Relaxed structures: P-6m2 TaN(10-10) on Fm-3m LaMg3(110)

9 cells of TaN(10-10) on 2 of LaMg3(110), with [1-219] along [1-1-2]; the film is strained by +4.1% and −0.2% in the plane and −0.8% along its normal. The learned potential PET-MAD placed the film on the substrate, for up to three pairs of terminations. DFT then relaxed up to 6 Å on each side of the interface, with the rest of the substrate held and the rest of the film rigid, and the same atoms of each slab alone.

The interface (10 La, 30 Mg, 45 N and 45 Ta atoms), relaxed in r2SCAN+rVV10:
130
Lattice="5.2818 7.4696 0 -5.2818 7.4696 0 0 0 38.4" pbc="T T F"
Mg -2.648 5.513 7.509
Mg 2.633 5.513 7.509
Mg -2.649 9.422 7.513
Mg 2.632 9.422 7.513
La -0.009 7.466 7.665
La 5.273 7.466 7.665
Mg -0.006 3.732 7.847
Mg -0.005 11.202 7.847
La -2.643 3.737 10.195
La 2.639 3.737 10.195
Mg -2.643 7.466 10.21
Mg 2.639 7.466 10.21
Mg -0.001 1.846 10.282
Mg -0.001 5.622 10.283
Mg -0.001 9.316 10.282
Mg -0.001 13.092 10.283
La 0 0 12.857
Mg 0 3.735 12.857
Mg -2.641 5.602 12.857
Mg 2.641 5.602 12.857
La 0 7.47 12.857
Mg -2.641 9.337 12.857
Mg 2.641 9.337 12.857
Mg 0 11.204 12.857
Mg -0.023 9.369 15.415
Mg 0.028 13.042 15.416
Mg 0.015 1.939 15.455
Mg -0.011 5.532 15.456
Mg -2.637 7.471 15.526
Mg 2.644 7.47 15.511
La 2.605 11.156 15.528
La -2.6 11.255 15.529
La 0.053 7.491 18.017
La 5.241 7.453 18.019
Mg 0.008 11.207 18.082
Mg 0.005 3.736 18.207
Mg -2.657 5.45 18.213
Mg -2.609 9.494 18.214
Mg 2.593 5.417 18.34
Mg 2.7 9.526 18.336
N -1.166 2.891 20.133
N 1.195 4.595 20.133
N 3.564 6.235 20.143
N 1.744 8.718 20.144
N 0.014 11.211 20.235
N -2.926 5.408 20.265
N -0.571 7.067 20.254
N -4.684 7.887 20.253
N -2.328 9.545 20.265
Ta 0.898 2.483 20.904
Ta -0.87 5.001 20.904
Ta 1.489 6.646 20.929
Ta -2.627 7.477 20.913
Ta 3.82 8.308 20.929
Ta -0.284 9.152 20.934
Ta 2.048 10.821 20.919
Ta -2.02 11.602 20.919
Ta 0.311 13.271 20.933
N -0.283 1.673 22.601
N 2.061 3.33 22.597
N -2.034 4.154 22.597
N 0.311 5.811 22.601
N -3.8 6.649 22.612
N 2.655 7.477 22.6
N -1.454 8.304 22.612
N 0.901 9.965 22.602
N -0.874 12.459 22.602
Ta 0.014 3.742 23.43
Ta 2.36 5.401 23.434
Ta -1.746 6.231 23.436
Ta 4.708 7.063 23.439
Ta 0.601 7.891 23.439
Ta -3.508 8.722 23.435
Ta 2.949 9.553 23.434
Ta -1.162 10.381 23.439
Ta 1.189 12.042 23.439
N -1.16 2.912 25.113
N 1.188 4.572 25.113
N -2.92 5.402 25.113
N 3.535 6.232 25.113
N -0.573 7.062 25.113
N -4.681 7.892 25.113
N 1.774 8.722 25.113
N -2.334 9.552 25.113
N 0.014 11.212 25.113
Ta 0.893 2.497 25.946
Ta -0.867 4.987 25.946
Ta 1.48 6.647 25.946
Ta -2.628 7.477 25.946
Ta 3.827 8.307 25.946
Ta -0.281 9.137 25.946
Ta 2.067 10.797 25.946
Ta -2.041 11.627 25.946
Ta 0.306 13.287 25.946
N -0.283 1.668 27.618
N 2.064 3.328 27.618
N -2.044 4.158 27.618
N 0.304 5.818 27.618
N -3.804 6.648 27.618
N 2.651 7.478 27.618
N -1.457 8.308 27.618
N 0.891 9.968 27.618
N -0.87 12.458 27.618
Ta 0.014 3.744 28.462
Ta 2.361 5.404 28.462
Ta -1.747 6.234 28.462
Ta 4.709 7.064 28.462
Ta 0.601 7.894 28.462
Ta -3.507 8.724 28.462
Ta 2.948 9.554 28.462
Ta -1.16 10.384 28.462
Ta 1.188 12.044 28.462
N -1.164 2.917 30.148
N 1.183 4.577 30.148
N -2.925 5.407 30.148
N 3.531 6.237 30.148
N -0.577 7.067 30.148
N -4.686 7.897 30.148
N 1.77 8.727 30.148
N -2.338 9.557 30.148
N 0.009 11.217 30.148
Ta 0.894 2.503 30.927
Ta -0.867 4.993 30.927
Ta 1.481 6.653 30.927
Ta -2.627 7.483 30.927
Ta 3.828 8.313 30.927
Ta -0.28 9.143 30.927
Ta 2.068 10.803 30.927
Ta -2.04 11.633 30.927
Ta 0.307 13.293 30.927

The strained slab of P-6m2 TaN(10-10) alone (45 N and 45 Ta atoms), relaxed in r2SCAN+rVV10:
90
Lattice="5.2818 7.4696 0 -5.2818 7.4696 0 0 0 24" pbc="T T F"
N -1.161 2.916 6.703
N 1.186 4.576 6.703
N -2.922 5.406 6.703
N 3.534 6.236 6.703
N -0.574 7.066 6.703
N -4.683 7.896 6.703
N 1.773 8.726 6.703
N -2.335 9.556 6.703
N 0.013 11.216 6.703
Ta 0.893 2.501 7.277
Ta -0.868 4.991 7.277
Ta 1.48 6.651 7.277
Ta -2.628 7.481 7.277
Ta 3.827 8.311 7.277
Ta -0.281 9.141 7.277
Ta 2.067 10.801 7.277
Ta -2.041 11.631 7.277
Ta 0.306 13.291 7.277
N -0.281 1.671 9.019
N 2.066 3.331 9.019
N -2.042 4.161 9.019
N 0.306 5.821 9.019
N -3.802 6.651 9.019
N 2.653 7.481 9.019
N -1.455 8.311 9.019
N 0.893 9.971 9.019
N -0.868 12.46 9.019
Ta 0.012 3.746 9.847
Ta 2.36 5.406 9.847
Ta -1.748 6.236 9.847
Ta 4.707 7.066 9.847
Ta 0.599 7.896 9.847
Ta -3.509 8.726 9.847
Ta 2.947 9.556 9.847
Ta -1.161 10.386 9.847
Ta 1.186 12.046 9.847
N -1.161 2.916 11.525
N 1.186 4.576 11.525
N -2.922 5.406 11.525
N 3.534 6.236 11.525
N -0.575 7.066 11.525
N -4.683 7.896 11.525
N 1.773 8.726 11.525
N -2.335 9.556 11.525
N 0.012 11.216 11.525
Ta 0.892 2.501 12.358
Ta -0.869 4.991 12.358
Ta 1.479 6.651 12.358
Ta -2.629 7.481 12.358
Ta 3.826 8.311 12.358
Ta -0.282 9.141 12.358
Ta 2.065 10.801 12.358
Ta -2.043 11.631 12.358
Ta 0.305 13.291 12.358
N -0.285 1.672 14.03
N 2.063 3.332 14.03
N -2.045 4.162 14.03
N 0.302 5.822 14.03
N -3.806 6.652 14.03
N 2.65 7.482 14.03
N -1.458 8.312 14.03
N 0.889 9.972 14.03
N -0.872 12.462 14.03
Ta 0.012 3.748 14.874
Ta 2.36 5.408 14.874
Ta -1.748 6.238 14.874
Ta 4.707 7.068 14.874
Ta 0.599 7.898 14.874
Ta -3.509 8.728 14.874
Ta 2.947 9.558 14.874
Ta -1.161 10.388 14.874
Ta 1.186 12.048 14.874
N -1.166 2.921 16.56
N 1.182 4.581 16.56
N -2.926 5.411 16.56
N 3.529 6.241 16.56
N -0.579 7.071 16.56
N -4.687 7.901 16.56
N 1.769 8.731 16.56
N -2.339 9.561 16.56
N 0.008 11.221 16.56
Ta 0.893 2.507 17.338
Ta -0.868 4.997 17.338
Ta 1.48 6.657 17.338
Ta -2.628 7.487 17.338
Ta 3.827 8.317 17.338
Ta -0.281 9.147 17.338
Ta 2.067 10.807 17.338
Ta -2.042 11.637 17.338
Ta 0.306 13.297 17.338
